Relaxed point defects in Bi2WO6 (Aea2)

Each is one defect in a periodic cell, named by the atoms that it adds and removes. Nearby atoms may have rearranged, and its site needn't be the most stable one. Unless it was free, the lattice is the bulk crystal's, which may come from another functional.

One interstitial F atom (Bi16FO48W8, charge +1), loosely relaxed in r2SCAN:
73
Lattice="5.4956 8.2812 2.7593 -5.4956 8.2812 2.7593 0 0 11.0372" pbc="T T T"
O 0.409 1.787 2.179
O 3.195 6.495 2.239
O -2.282 6.519 2.256
W -0.006 0.017 2.626
Bi -0.093 5.438 2.761
O 1.265 7.947 3.59
O -4.192 7.965 3.649
O -1.533 8.689 3.758
O 3.944 8.612 3.904
O -1.4 4.175 3.975
O 1.338 4.18 3.995
O 0.48 10.076 4.828
O -0.38 6.548 4.995
W -0.244 8.398 5.117
Bi 2.674 11.244 5.411
Bi -2.6 5.432 5.535
Bi 2.871 5.373 5.47
Bi -2.907 11.14 5.54
Bi 0.114 2.908 5.555
Bi -0.124 13.668 5.551
O 1.313 7.962 6.296
O -4.074 7.97 6.426
O -1.333 8.771 6.485
O 1.467 4.174 6.739
O 4.262 8.652 6.673
O -1.268 4.212 6.768
O -1.424 12.386 6.77
O 1.349 12.382 6.751
O 1.717 9.219 6.899
O 0.453 1.766 7.719
O -2.242 6.578 7.668
O -3.206 10.093 7.716
O -0.413 14.802 7.747
O 3.158 6.488 7.809
W -2.725 8.327 8.112
W 2.844 8.222 8.176
Bi -0.086 5.485 8.287
Bi 0.147 11.195 8.354
F 2.804 10.362 8.475
O -4.075 7.917 9.222
O 1.437 7.986 9.25
O -1.405 8.697 9.283
O 4.153 8.487 9.386
O -1.404 4.212 9.496
O 1.334 4.19 9.499
O -1.284 12.443 9.498
O 1.454 12.516 9.549
O -0.411 6.559 10.461
O 0.467 10.112 10.505
W -5.465 8.268 10.88
W 0.037 8.325 10.888
Bi 0.144 2.92 11.012
Bi -2.58 5.469 11.011
Bi -2.856 11.197 11.048
Bi 2.677 11.2 11.017
Bi 2.922 5.421 11.093
Bi -0.071 13.711 11.075
O -3.985 7.919 11.931
O 1.444 7.955 11.947
O -1.25 8.642 12.096
O 4.321 8.585 12.156
O -1.293 4.175 12.252
O 1.452 4.167 12.261
O -1.398 12.432 12.263
O 1.364 12.486 12.268
O -3.196 10.086 13.199
O 2.383 10.073 13.222
O -0.323 14.734 13.33
W -2.872 8.272 13.528
W 2.728 8.288 13.652
Bi 0.16 11.201 13.749
O -1.274 12.402 15.038
O 1.484 12.467 14.999

One interstitial F atom (Bi16FO48W8, charge +3), loosely relaxed in r2SCAN:
73
Lattice="5.4956 8.2812 2.7593 -5.4956 8.2812 2.7593 0 0 11.0372" pbc="T T T"
F 0.378 1.792 2.251
O -2.211 6.415 2.266
Bi -0.401 5.287 2.917
O -4.106 7.944 3.741
O -1.406 8.588 3.725
O 1.46 7.875 3.751
O 4.149 8.566 3.772
O 1.175 4.088 3.916
O -1.564 3.983 4.066
O -0.427 6.394 4.804
O 0.403 9.987 4.993
W 0.003 8.216 5.318
Bi -0.094 13.565 5.49
Bi 0.084 2.806 5.61
Bi -2.719 5.328 5.622
Bi 2.833 5.39 5.588
Bi 2.509 10.989 5.561
Bi -2.833 11.072 5.669
O -4.142 7.967 6.448
O 1.303 7.824 6.486
O -1.358 8.479 6.456
O 4.174 8.541 6.483
O 1.434 4.119 6.733
O -1.496 12.379 6.747
O -1.33 4.093 6.784
O 1.243 12.302 6.759
O 0.468 1.771 7.736
O -2.405 6.435 7.737
O 3.174 6.439 7.71
O 2.265 9.955 7.683
O -3.148 10.05 7.691
O -0.385 14.642 7.858
W -2.751 8.238 8.102
W 2.751 8.215 8.138
W -0.035 16.383 8.082
Bi -0.152 5.409 8.321
Bi 0.063 11.054 8.326
O -1.404 8.599 9.222
O -4.099 7.943 9.252
O 1.438 7.864 9.305
O 4.104 8.596 9.267
O -1.451 4.083 9.541
O 1.252 4.1 9.498
O 1.395 12.348 9.525
O -1.326 12.378 9.516
O -0.507 6.503 10.429
O 0.42 10.021 10.468
Bi -0.045 2.839 10.834
W -0.016 8.239 10.892
W -5.441 8.277 10.88
Bi 3.106 5.549 10.979
Bi -2.86 11.162 11.044
Bi -0.078 13.632 10.992
Bi -2.637 5.373 11.081
Bi 2.58 11.057 11.071
O -4.091 7.873 12.018
O 1.33 7.947 12.046
O -1.367 8.589 12.032
O 4.233 8.665 12.028
O 1.389 3.95 12.226
O -1.314 4.048 12.288
O -1.401 12.402 12.252
O 1.311 12.383 12.268
O 1.099 5.292 12.356
O 3.329 6.557 13.137
O -3.195 10.046 13.269
O 2.385 10.042 13.266
O -0.407 14.754 13.258
W 2.785 8.246 13.636
W -2.756 8.31 13.626
Bi 0.116 11.134 13.763
O -1.316 12.402 15.003
O 1.404 12.378 15.047

One interstitial F atom (Bi16FO48W8, atomic moments summing to 0.9 μB), loosely relaxed in r2SCAN:
73
Lattice="5.4956 8.2812 2.7593 -5.4956 8.2812 2.7593 0 0 11.0372" pbc="T T T"
O 3.255 6.559 2.211
O 0.332 1.956 2.289
W -0.029 0.124 2.572
Bi -0.122 5.411 2.795
O -4.44 8.401 3.46
O 1.317 7.878 3.676
O -1.477 8.676 3.78
O 3.922 8.76 3.827
O -1.404 4.083 3.987
O 1.365 4.207 3.99
F -3.139 6.825 4.439
O 0.454 10.031 4.949
O -0.462 6.458 4.975
W -0.019 8.252 5.343
Bi 2.608 11.118 5.519
Bi -2.82 11.238 5.532
Bi 0.282 2.802 5.55
Bi -2.51 5.18 5.602
Bi 2.913 5.465 5.563
Bi -0.043 13.759 5.595
O 1.347 7.902 6.46
O -4.19 8.138 6.485
O -1.315 8.611 6.528
O 4.117 8.661 6.501
O 1.502 4.178 6.744
O -1.395 12.476 6.742
O -1.187 3.959 6.845
O 1.351 12.428 6.792
O -2.417 6.462 7.565
O -0.408 14.905 7.65
O 0.516 1.788 7.661
O 3.216 6.516 7.71
O 2.26 10.049 7.705
O -3.051 10.095 7.805
W 0.004 0.036 8.101
W -2.753 8.254 8.072
W 2.744 8.287 8.107
Bi -0.076 5.333 8.341
Bi 0.112 11.129 8.29
O -4.126 7.925 9.184
O 1.4 7.889 9.231
O -1.429 8.443 9.272
O 4.058 8.674 9.278
O -1.434 4.08 9.536
O 1.343 4.128 9.5
O 1.454 12.372 9.528
O -1.237 12.473 9.491
O 0.381 10.017 10.417
O -0.389 6.428 10.535
W 0.004 8.235 10.874
Bi 0.171 2.84 11.123
Bi -2.597 5.414 11.073
Bi 2.911 5.455 11.06
Bi -2.804 11.142 11.077
Bi 2.62 11.074 11.146
Bi -0.085 13.714 11.065
O -4.11 7.986 11.936
O 1.42 7.929 11.957
O -1.266 8.587 12.074
O 4.209 8.713 12.061
O -1.301 4.129 12.282
O 1.477 4.186 12.274
O 1.289 12.407 12.265
O -1.427 12.466 12.266
O -2.376 6.564 13.136
O -3.037 10.106 13.15
O 2.236 10.068 13.221
O -0.439 14.82 13.24
W 2.705 8.291 13.636
W -2.814 8.302 13.668
Bi 0.102 11.17 13.839
O 1.457 12.42 15.037
O -1.294 12.467 15.052

One interstitial F atom (Bi16FO48W8, charge +2, atomic moments summing to 0.9 μB), loosely relaxed in r2SCAN:
73
Lattice="5.4956 8.2812 2.7593 -5.4956 8.2812 2.7593 0 0 11.0372" pbc="T T T"
F 0.287 1.82 2.343
O -2.411 6.448 2.259
Bi -0.295 5.458 2.908
O 1.423 7.803 3.746
O -4.172 8.034 3.762
O -1.448 8.577 3.766
O 4.104 8.554 3.799
O 1.27 4.109 3.944
O -1.504 4.063 4.027
O 0.451 9.985 4.919
O -0.481 6.448 4.989
W -0.01 8.242 5.364
Bi 0.094 2.859 5.534
Bi 2.601 11.053 5.548
Bi -0.068 13.556 5.472
Bi -2.679 5.347 5.566
Bi 2.834 5.359 5.568
Bi -2.806 11.03 5.731
O 1.315 7.878 6.515
O -4.14 8.009 6.464
O 4.156 8.505 6.501
O -1.336 8.638 6.517
O 1.415 4.14 6.739
O 1.28 12.308 6.749
O -1.435 12.358 6.748
O -1.337 4.102 6.761
O 0.437 1.783 7.715
O 3.147 6.426 7.723
O -2.368 6.485 7.696
O 2.321 9.984 7.705
O -3.159 10.073 7.763
O -0.356 14.639 7.87
W 2.746 8.215 8.13
W -2.747 8.251 8.13
W -0.037 16.386 8.099
Bi -0.142 5.39 8.287
Bi 0.097 11.059 8.317
O -4.1 7.931 9.261
O 1.422 7.886 9.298
O -1.415 8.596 9.274
O 4.102 8.555 9.269
O -1.486 4.097 9.493
O 1.205 4.062 9.493
O -1.314 12.364 9.496
O 1.411 12.355 9.516
O -0.492 6.486 10.44
O 0.415 10.01 10.497
Bi -0.139 2.809 10.792
W -0.01 8.218 10.905
W -5.473 8.3 10.868
Bi 3.153 5.58 10.958
Bi 2.56 11.068 11.039
Bi -0.093 13.611 10.978
Bi -2.642 5.389 11.084
Bi -2.896 11.126 11.066
O -4.143 7.935 12.016
O 1.355 7.894 12.039
O 4.186 8.66 12.015
O -1.333 8.54 12.078
O 1.403 3.694 12.19
O -1.312 4.079 12.224
O 1.28 5.043 12.214
O -1.434 12.4 12.233
O 1.288 12.362 12.256
O 3.337 6.543 13.142
O -3.18 10.032 13.191
O 2.352 10.016 13.282
O -0.362 14.739 13.266
W 2.757 8.223 13.648
W -2.787 8.289 13.643
Bi 0.118 11.103 13.785
O -1.318 12.408 14.994
O 1.408 12.376 15.039

One interstitial F atom (Bi40FO120W20, charge -1), relaxed in r2SCAN:
181
Lattice="10.9912 -8.2812 -2.7593 10.9912 8.2812 -2.7593 10.9912 0 11.0372" pbc="T T T"
O 20.603 0.344 -4.597
O 16.911 1.784 -3.358
O 16.036 -1.762 -3.33
W 16.495 0.008 -2.904
W 21.959 -0.008 -2.909
Bi 11.133 -5.426 -2.727
Bi 13.884 -2.867 -2.72
Bi 19.38 -2.83 -2.719
Bi 19.126 2.846 -2.726
Bi 13.593 2.86 -2.742
O 20.534 0.278 -1.896
O 12.386 -0.381 -1.84
O 17.829 -0.319 -1.801
O 12.456 7.939 -1.758
O 23.265 -0.351 -1.714
O 9.731 0.354 -1.691
O 15.154 0.375 -1.745
O 6.961 -4.171 -1.516
O 9.682 -4.176 -1.516
O 12.439 -4.145 -1.526
O 15.183 -4.148 -1.519
O 17.953 -4.114 -1.526
O 12.28 4.144 -1.548
O 15.05 4.107 -1.529
O 17.802 4.101 -1.516
O 6.812 4.194 -1.513
O 9.524 4.18 -1.512
O 11.416 -6.51 -0.551
O 3.209 -1.778 -0.581
O 8.689 -1.779 -0.574
O 7.798 1.769 -0.579
O 13.251 1.779 -0.603
O 10.583 6.484 -0.606
O 16.051 6.506 -0.581
O 14.196 -1.762 -0.549
O 19.676 -1.747 -0.357
O 18.985 1.769 -0.405
W 2.769 0.002 -0.175
W 8.247 -0.002 -0.17
W 13.719 0.012 -0.176
W 24.788 -0.006 -0.166
Bi 13.613 -5.413 0.03
Bi 5.371 -2.9 0.034
Bi 10.86 -2.871 0.023
Bi 22.109 2.848 0.007
Bi 5.646 2.89 0.039
Bi 11.125 2.903 0.038
Bi 13.885 5.417 0.019
Bi 16.362 -2.837 0.059
Bi 21.83 -2.796 0.059
W 19.275 0.018 0.129
Bi 16.627 2.856 0.053
F 21.437 0.117 0.311
O 17.605 -0.372 0.79
O 15.134 -7.88 0.899
O 12.327 -0.357 0.916
O 4.134 0.369 0.936
O 26.237 0.38 0.862
O 6.891 -0.374 0.955
O 9.545 0.357 1.015
O 14.97 0.404 1.043
O 23.652 -0.426 1.117
O 15.044 -4.158 1.241
O 9.541 -4.14 1.214
O 12.303 -4.131 1.223
O 17.801 -4.125 1.244
O 15.2 4.119 1.213
O 20.68 4.141 1.22
O 12.455 4.159 1.224
O 17.921 4.158 1.234
O 20.554 -4.131 1.254
O 9.696 4.192 1.254
O 19.771 0.323 1.837
O 22.311 1.764 2.141
O 14.236 6.513 2.108
O 13.288 -6.521 2.224
O 18.805 -6.504 2.184
O 10.548 -1.781 2.184
O 15.992 -1.793 2.193
O 21.524 -1.758 2.204
O 5.986 1.779 2.157
O 11.432 1.779 2.174
O 16.948 1.772 2.194
W 5.509 0.008 2.565
W 10.996 -0.001 2.576
W 16.488 -0.013 2.569
W 21.929 0.014 2.627
W 27.475 0.009 2.57
Bi 16.621 -5.42 2.796
Bi 8.379 -2.875 2.782
Bi 13.866 -2.881 2.781
Bi 19.355 -2.865 2.787
Bi 24.854 -2.843 2.784
Bi 19.102 2.849 2.766
Bi 8.127 2.899 2.789
Bi 13.597 2.881 2.793
Bi 24.604 2.878 2.779
Bi 16.372 5.411 2.78
O 17.837 -0.394 3.681
O 28.8 -0.355 3.737
O 6.82 -0.34 3.747
O 12.35 -0.349 3.706
O 23.366 -0.345 3.667
O 9.67 0.353 3.737
O 26.125 0.365 3.699
O 15.172 0.352 3.753
O 17.953 7.925 3.767
O 12.424 -4.151 3.992
O 15.17 -4.166 3.998
O 17.923 -4.128 4.002
O 20.677 -4.138 3.998
O 23.422 -4.117 4
O 20.882 0.354 4.045
O 15.047 4.144 3.978
O 20.556 4.135 3.998
O 23.284 4.147 3.976
O 12.297 4.162 4.003
O 17.792 4.154 4.009
O 8.685 -1.772 4.927
O 14.18 -1.776 4.939
O 25.164 -1.772 4.931
O 18.798 1.743 4.898
O 13.301 1.778 4.937
O 24.274 1.786 4.925
O 16.034 6.518 4.925
O 21.553 6.509 4.936
O 16.952 -6.488 4.956
O 19.669 -1.771 4.965
W 8.265 0.004 5.348
W 13.749 0.003 5.34
W 24.687 0.003 5.321
W 30.225 -0.005 5.334
W 19.232 -0.006 5.382
Bi 19.098 -5.412 5.548
Bi 10.862 -2.88 5.528
Bi 16.352 -2.873 5.547
Bi 11.122 2.892 5.541
Bi 16.607 2.89 5.537
Bi 22.11 2.881 5.525
Bi 19.368 5.406 5.528
Bi 21.855 -2.874 5.552
Bi 27.336 -2.843 5.551
Bi 27.617 2.844 5.558
O 17.811 -0.369 6.434
O 23.314 -0.353 6.432
O 20.635 -7.927 6.466
O 12.406 -0.352 6.485
O 28.897 -0.349 6.496
O 26.006 0.35 6.489
O 9.622 0.36 6.471
O 15.069 0.358 6.504
O 15.03 -4.159 6.734
O 26.034 -4.13 6.746
O 20.429 0.362 6.663
O 15.187 4.147 6.741
O 23.433 4.146 6.737
O 26.188 4.132 6.741
O 20.546 -4.155 6.763
O 17.793 -4.129 6.761
O 23.288 -4.135 6.757
O 20.669 4.13 6.757
O 17.929 4.155 6.752
O 18.791 -6.505 7.693
O 24.299 -6.507 7.691
O 16.04 -1.785 7.708
O 21.532 -1.777 7.718
O 11.452 1.776 7.706
O 16.941 1.776 7.695
O 22.419 1.762 7.694
O 19.669 6.502 7.69
W 11.002 0 8.101
W 16.5 -0.002 8.092
W 21.986 -0.005 8.122
Bi 13.88 -2.871 8.305
Bi 19.367 -2.894 8.307
Bi 13.607 2.881 8.301
Bi 19.101 2.904 8.305
Bi 21.849 5.432 8.307
O 17.862 -0.356 9.215
O 15.168 0.353 9.245
O 12.331 -0.359 9.263
